Relaxed structures: Pa-3 RuSe2(100) on Fm-3m MgO(100)

1 cell of RuSe2(100) on 4 of MgO(100), with [001] along [011]; the film is strained by −0.7% and −0.7% in the plane and +0.4% along its normal. The learned potential PET-MAD placed the film on the substrate, for up to three pairs of terminations. DFT then relaxed up to 6 Å on each side of the interface, with the rest of the substrate held and the rest of the film rigid, and the same atoms of each slab alone.

The strained slab of Pa-3 RuSe2(100) alone (16 Ru and 32 Se atoms), relaxed in r2SCAN+rVV10:
48
Lattice="5.9181 0 0 0 5.9181 0 0 0 35.84" pbc="T T F"
Se 3.319 3.672 6.771
Se 0.36 5.193 6.77
Ru 5.488 3.002 7.59
Ru 2.529 5.862 7.591
Se 4.812 0.705 8.156
Se 1.853 2.241 8.156
Se 4.851 3.667 9.738
Se 1.892 5.196 9.738
Ru 5.572 5.913 10.449
Ru 2.613 2.95 10.45
Se 3.324 0.706 11.18
Se 0.365 2.24 11.18
Se 3.324 3.657 12.718
Se 0.364 5.206 12.714
Ru 5.576 2.952 13.437
Ru 2.615 5.909 13.438
Se 4.865 0.695 14.157
Se 1.911 2.242 14.158
Se 4.871 3.653 15.707
Se 1.908 5.199 15.705
Ru 2.623 2.949 16.424
Ru 5.575 5.908 16.425
Se 3.322 0.697 17.146
Se 0.371 2.245 17.147
Se 3.324 3.657 18.696
Se 0.364 5.206 18.692
Ru 5.576 2.952 19.415
Ru 2.615 5.909 19.416
Se 4.865 0.695 20.135
Se 1.911 2.242 20.135
Se 4.871 3.653 21.685
Se 1.908 5.199 21.683
Ru 2.623 2.949 22.402
Ru 5.575 5.908 22.403
Se 3.322 0.697 23.124
Se 0.371 2.245 23.125
Se 3.345 3.669 24.673
Se 0.386 5.192 24.672
Ru 5.586 2.949 25.397
Ru 2.626 5.909 25.398
Se 4.859 0.704 26.097
Se 1.899 2.239 26.096
Se 4.816 3.66 27.725
Se 1.854 5.199 27.728
Ru 5.482 0.056 28.242
Ru 2.527 2.885 28.241
Se 3.306 0.711 29.08
Se 0.348 2.235 29.082
